Relaxed point defects in CaB2C6 (Cmcm)

Each is one defect in a periodic cell, named by the atoms that it adds and removes. Nearby atoms may have rearranged, and its site needn't be the most stable one. Unless it was free, the lattice is the bulk crystal's, which may come from another functional.

C in place of one Ca atom (B16C49Ca7, charge -1, atomic moments summing to 0.5 μB), loosely relaxed in r2SCAN:
72
Lattice="5.1623 0 -8.8872 5.1623 0 8.8872 5.1623 -8.9814 0" pbc="T T T"
Ca 7.75 -4.477 -8.833
B 9.023 -8.115 -6.655
C 5.154 -1.414 -6.656
C 10.315 -7.333 -6.555
C 7.737 -5.918 -6.645
C 9.032 -5.167 -6.629
B 6.424 -3.614 -6.643
C 7.731 -2.846 -6.649
C 6.446 -0.681 -6.632
Ca 7.742 -4.421 -4.46
Ca 5.153 -0.012 -4.451
C 9.008 -8.283 -2.203
C 11.627 -8.285 -2.206
C 7.717 -7.549 -2.195
C 10.319 -7.538 -2.206
C 12.917 -7.548 -2.197
C 5.156 -6.114 -2.215
C 7.731 -6.111 -2.209
C 10.318 -6.121 -2.199
B 6.428 -5.34 -2.217
B 9.034 -5.332 -2.2
B 11.6 -5.333 -2.2
C 3.877 -3.787 -2.21
C 6.435 -3.787 -2.21
C 9.009 -3.793 -2.182
C 7.726 -3.052 -2.187
C 5.154 -3.046 -2.218
C 10.319 -3.018 -2.161
C 2.56 -1.629 -2.165
C 5.155 -1.618 -2.23
C 7.751 -1.629 -2.168
B 3.838 -0.854 -2.211
B 6.471 -0.855 -2.214
C 6.435 -8.272 -2.149
B 9.044 -0.844 -2.081
C 10.315 -1.635 -1.473
Ca 5.161 -0.066 0.007
Ca 7.725 -4.472 0.057
C 10.315 -7.336 2.133
B 6.446 -8.115 2.23
B 9.004 -8.105 2.16
B 11.627 -8.105 2.164
C 7.726 -7.332 2.217
C 12.903 -7.332 2.22
C 7.733 -5.918 2.241
C 10.315 -5.904 2.195
C 9.033 -5.169 2.233
C 11.596 -5.169 2.233
B 3.879 -3.614 2.231
B 6.427 -3.614 2.233
B 9.045 -3.613 2.245
C 5.152 -2.838 2.216
C 7.736 -2.846 2.239
C 2.559 -1.409 2.241
C 5.153 -1.422 2.218
C 7.747 -1.409 2.243
C 3.853 -0.675 2.209
C 6.451 -0.675 2.213
C 5.153 -5.912 2.293
C 6.435 -5.166 2.259
C 10.315 -2.833 2.254
C 9.021 -0.68 2.256
Ca 10.307 -8.791 4.375
Ca 7.73 -4.422 4.427
C 5.153 -1.664 5.953
C 9.038 -8.271 6.737
C 10.317 -7.531 6.738
C 7.743 -6.11 6.677
B 9.045 -5.34 6.669
C 6.466 -3.795 6.707
C 7.745 -3.052 6.702
B 6.429 -0.845 6.81

C in place of one Ca atom (B16C49Ca7, charge -3, atomic moments summing to 0.5 μB), loosely relaxed in r2SCAN:
72
Lattice="5.1623 0 -8.8872 5.1623 0 8.8872 5.1623 -8.9814 0" pbc="T T T"
B 9.012 -8.181 -6.703
C 10.294 -7.389 -6.69
C 7.719 -5.985 -6.705
C 9.009 -5.238 -6.701
B 6.405 -3.684 -6.699
C 7.716 -2.925 -6.703
C 5.143 -1.484 -6.682
C 6.438 -0.759 -6.71
Ca 10.571 -8.814 -4.51
Ca 7.696 -4.498 -4.495
C 6.417 -8.283 -2.344
C 8.992 -8.284 -2.318
C 7.692 -7.554 -2.341
C 5.125 -6.127 -2.265
C 7.704 -6.118 -2.314
C 10.288 -6.12 -2.257
B 6.397 -5.346 -2.287
B 9.009 -5.345 -2.288
C 3.844 -3.793 -2.27
C 9.002 -3.797 -2.273
C 10.286 -3.05 -2.327
C 2.541 -1.631 -2.344
B 3.822 -0.854 -2.321
C 11.587 -8.285 -2.161
C 12.882 -7.552 -2.174
C 10.287 -7.539 -2.238
B 11.564 -5.343 -2.219
C 6.409 -3.795 -2.243
C 5.125 -3.057 -2.247
C 7.707 -3.047 -2.231
C 5.126 -1.623 -2.229
C 7.712 -1.63 -2.192
B 6.43 -0.855 -2.16
B 8.994 -0.85 -2.223
Ca 10.085 -8.877 0.024
Ca 7.709 -4.695 0.002
Ca 12.869 -4.475 -0.027
C 7.714 -7.42 1.475
B 6.46 -8.155 2.096
B 11.605 -8.171 2.188
B 8.941 -8.142 2.198
C 10.311 -7.398 2.179
C 12.889 -7.399 2.195
C 7.707 -6.061 2.194
C 5.12 -5.968 2.194
C 10.317 -5.972 2.177
C 6.392 -5.233 2.186
C 9.038 -5.242 2.186
C 11.588 -5.239 2.175
B 3.859 -3.687 2.184
B 6.418 -3.694 2.203
B 9.026 -3.698 2.218
C 5.133 -2.912 2.191
C 7.722 -2.92 2.225
C 10.301 -2.909 2.223
C 2.55 -1.489 2.19
C 5.133 -1.486 2.199
C 7.724 -1.482 2.237
C 3.833 -0.764 2.197
C 9.009 -0.751 2.246
C 6.434 -0.744 2.211
C 7.711 -7.419 3.03
Ca 10.122 -8.853 4.357
Ca 7.714 -4.779 4.379
C 5.123 -1.629 6.508
B 6.419 -0.849 6.544
C 10.288 -7.549 6.637
C 6.41 -3.797 6.594
C 7.705 -3.046 6.575
C 8.995 -8.283 6.665
C 7.71 -6.116 6.717
B 9.015 -5.345 6.664

C in place of one B atom (B31C97Ca16, charge +1), loosely relaxed in r2SCAN:
144
Lattice="0 8.9814 8.8872 0 8.9814 -8.8872 -10.3245 0 8.8872" pbc="T T T"
C -0.009 7.551 -6.666
C -1.314 8.264 -6.666
B -1.295 9.804 -6.666
Ca -0.031 8.944 -4.391
C -0.001 2.853 -2.214
B -1.28 3.624 -2.22
C -1.284 5.181 -2.221
C -2.588 5.923 -2.224
C -0.008 5.912 -2.222
C -5.163 7.348 -2.225
C -2.583 7.342 -2.224
C -0.002 7.348 -2.216
B -6.473 8.116 -2.213
B -3.861 8.114 -2.233
B -1.312 8.115 -2.214
C -6.461 9.672 -2.213
C -3.865 9.672 -2.229
C -1.3 9.671 -2.22
C -5.169 10.415 -2.22
C -2.589 10.403 -2.225
C -0.007 10.416 -2.226
C -2.582 11.839 -2.223
C -0.001 11.834 -2.229
B -1.28 12.605 -2.224
C -1.284 14.162 -2.221
C -0.008 14.893 -2.221
Ca -2.587 4.474 -0.011
Ca -5.135 8.959 -0.016
Ca -0.002 8.974 -0.011
Ca -2.585 13.445 -0.011
C -2.572 1.602 2.222
C -5.163 3.04 2.222
C -2.576 3.019 2.222
C -1.279 3.749 2.223
C -6.455 3.778 2.223
C -3.881 3.765 2.221
B -6.45 5.339 2.222
B -3.888 5.323 2.221
B -1.274 5.312 2.222
C -7.759 6.12 2.222
C -5.17 6.099 2.222
C -2.586 6.085 2.222
C -0.007 6.092 2.222
C -5.16 7.516 2.222
C -2.581 7.525 2.222
C -0.004 7.515 2.222
C -7.744 7.56 2.221
C -9.033 8.321 2.224
C -6.467 8.265 2.222
C -3.871 8.26 2.223
C -1.306 8.259 2.221
C -9.032 9.812 2.222
B -6.491 9.801 2.221
B -3.871 9.816 2.222
B -1.312 9.819 2.221
C -10.289 10.547 2.222
C -7.808 10.54 2.222
C -5.191 10.577 2.221
C -2.595 10.591 2.222
C -0.011 10.59 2.222
C -7.774 11.982 2.223
C -5.178 12.01 2.222
C -2.589 12.011 2.222
C -0.005 12.029 2.222
C -6.477 12.724 2.223
C -3.9 12.745 2.221
C -1.294 12.761 2.223
B -6.454 14.292 2.222
B -3.899 14.303 2.221
B -1.278 14.322 2.222
C -5.18 15.071 2.222
C -2.594 15.074 2.222
C -0.003 15.11 2.222
C -2.592 16.509 2.222
Ca -7.748 4.459 4.455
Ca -2.587 4.473 4.455
Ca -5.134 8.96 4.459
Ca -0.002 8.974 4.455
Ca -2.586 13.445 4.455
Ca -7.741 13.495 4.459
Ca -5.181 17.951 4.454
C -7.75 1.422 6.679
C -7.745 2.858 6.678
C -5.164 2.852 6.667
B -9.053 3.625 6.674
B -6.442 3.623 6.67
B -3.892 3.624 6.664
C -9.043 5.181 6.66
C -6.446 5.181 6.658
C -3.88 5.18 6.667
C -7.75 5.925 6.654
C -5.169 5.912 6.664
C -2.588 5.923 6.667
C -7.745 7.343 6.653
C -5.163 7.348 6.668
C -2.583 7.342 6.667
C -0.002 7.348 6.66
B -9.023 8.115 6.664
B -6.472 8.116 6.655
B -3.861 8.114 6.677
B -1.312 8.115 6.657
C -9.028 9.672 6.659
C -6.461 9.672 6.655
C -3.865 9.672 6.673
C -1.3 9.671 6.662
C -7.75 10.403 6.652
C -5.169 10.415 6.664
C -2.589 10.403 6.669
C -0.007 10.416 6.669
C -7.745 11.839 6.653
C -5.164 11.833 6.663
C -2.582 11.839 6.667
B -9.053 12.607 6.656
B -6.442 12.605 6.661
B -3.892 12.605 6.666
C -9.043 14.163 6.669
C -6.446 14.162 6.674
C -3.88 14.162 6.662
C -7.75 14.906 6.677
C -5.169 14.893 6.667
C -7.745 16.325 6.677
Ca -0.032 8.946 8.835
Ca -7.74 4.515 8.872
Ca -5.181 8.969 8.877
Ca -7.747 13.44 8.876
C -10.312 3.015 11.109
C -9.052 3.751 11.109
B -9.056 5.319 11.109
C -7.756 6.086 11.109
C -7.749 7.527 11.109
C -5.172 7.512 11.109
C -9.038 8.259 11.11
C -6.473 8.258 11.108
C -3.878 8.258 11.11
B -9.025 9.82 11.11
B -6.473 9.819 11.109
B -3.855 9.814 11.109
C -7.752 10.596 11.109
C -5.167 10.584 11.109
C -7.747 12.016 11.109
C -9.052 12.764 11.109
B -9.053 14.327 11.109
B -9.024 8.115 15.555
C -9.028 9.672 15.56

B in place of one C atom (B33C95Ca16, charge -1), relaxed in r2SCAN:
144
Lattice="0 8.9814 8.8872 0 8.9814 -8.8872 -10.3245 0 8.8872" pbc="T T T"
C -1.314 8.253 -6.667
B -1.319 9.806 -6.668
C -0.006 10.52 -6.671
Ca -5.146 8.977 -4.452
Ca -0.002 9.048 -4.481
B -1.276 3.632 -2.236
C -1.28 5.189 -2.228
C -2.584 5.932 -2.22
C -0.003 5.92 -2.232
C -5.159 7.357 -2.22
C -2.578 7.351 -2.221
B -6.468 8.124 -2.227
B -3.858 8.123 -2.214
B -1.305 8.124 -2.23
C -6.457 9.68 -2.229
C -3.861 9.68 -2.215
C -1.294 9.68 -2.214
C -5.165 10.423 -2.222
C -2.584 10.411 -2.212
C -0.003 10.422 -2.205
C -2.578 11.848 -2.214
B -1.276 12.614 -2.208
C -1.28 14.17 -2.215
C -0.003 14.901 -2.213
Ca -0.003 0.063 0.033
Ca -2.548 4.457 0.025
Ca 0 8.944 0.011
Ca -5.179 8.983 0.011
Ca -2.584 13.469 0.01
C -2.599 1.618 2.222
C -5.18 3.049 2.222
C -2.619 3.048 2.223
C -6.464 3.777 2.223
C -3.916 3.781 2.222
C -1.36 3.808 2.221
B -6.444 5.331 2.223
B -3.899 5.341 2.222
B -1.301 5.348 2.223
C -7.749 6.093 2.222
C -5.175 6.109 2.222
C -2.6 6.119 2.222
C -0.002 6.103 2.222
C -10.323 7.52 2.221
C -7.739 7.527 2.221
C -5.166 7.528 2.222
C -2.589 7.548 2.222
C -9.02 8.253 2.221
C -6.465 8.266 2.222
C -3.875 8.275 2.222
C -1.305 8.269 2.22
B -9.008 9.806 2.22
B -6.465 9.828 2.222
B -3.855 9.827 2.223
B -1.303 9.822 2.22
C -7.733 10.599 2.222
C -5.157 10.593 2.223
C -2.58 10.595 2.222
C -0.004 10.59 2.22
C -7.704 12.028 2.222
C -5.14 12.029 2.223
C -2.571 12.014 2.222
C -6.418 12.76 2.223
C -3.869 12.757 2.222
C -1.283 12.756 2.222
B -6.427 14.319 2.222
B -3.882 14.313 2.222
B -1.274 14.31 2.223
C -5.158 15.089 2.222
C -2.584 15.075 2.222
C -0.004 15.082 2.222
C -2.583 16.509 2.222
Ca -7.741 4.49 4.435
Ca -2.549 4.457 4.419
Ca 0.001 8.945 4.431
Ca -5.179 8.982 4.433
Ca -7.785 13.44 4.415
Ca -2.584 13.469 4.434
C -10.322 2.86 6.641
C -0.003 10.422 6.647
C -7.747 1.43 6.655
C -7.74 2.866 6.657
C -5.16 2.861 6.666
B -9.05 3.633 6.65
B -6.439 3.633 6.667
B -3.886 3.634 6.665
C -9.037 5.189 6.659
C -6.442 5.189 6.671
C -3.875 5.189 6.661
C -7.746 5.931 6.668
C -5.166 5.921 6.666
C -2.584 5.931 6.663
C -10.321 7.356 6.652
C -7.741 7.351 6.666
C -5.159 7.357 6.665
C -2.578 7.351 6.663
B -9.021 8.123 6.658
B -6.468 8.124 6.671
B -3.858 8.123 6.658
B -1.305 8.124 6.669
C -9.023 9.68 6.673
C -6.457 9.68 6.671
C -3.861 9.68 6.659
C -1.294 9.68 6.654
C -7.747 10.411 6.675
C -5.165 10.423 6.666
C -2.584 10.411 6.655
C -10.322 11.841 6.689
C -7.74 11.848 6.674
C -5.159 11.843 6.665
C -2.578 11.847 6.657
B -9.05 12.614 6.68
B -6.439 12.615 6.664
B -3.886 12.615 6.665
C -9.038 14.17 6.671
C -6.442 14.171 6.661
C -3.875 14.17 6.669
C -7.746 14.913 6.663
C -5.166 14.902 6.666
C -7.741 16.332 6.664
Ca -7.785 4.456 8.917
Ca -5.146 8.978 8.897
Ca -7.741 13.471 8.896
B -10.323 3.05 11.108
C -8.973 3.808 11.109
B -9.022 5.348 11.108
C -7.731 6.12 11.109
C -10.321 7.518 11.108
C -7.73 7.549 11.109
C -5.155 7.526 11.109
C -9.026 8.27 11.109
C -6.457 8.275 11.109
C -3.869 8.267 11.11
B -9.022 9.822 11.108
B -6.471 9.828 11.109
B -3.862 9.828 11.11
C -7.752 10.597 11.109
C -5.176 10.594 11.11
C -10.323 12.024 11.109
C -7.751 12.015 11.109
C -9.051 12.756 11.109
B -9.053 14.311 11.109
C -9.023 9.68 15.544
C -10.321 7.356 15.562
B -9.021 8.123 15.558
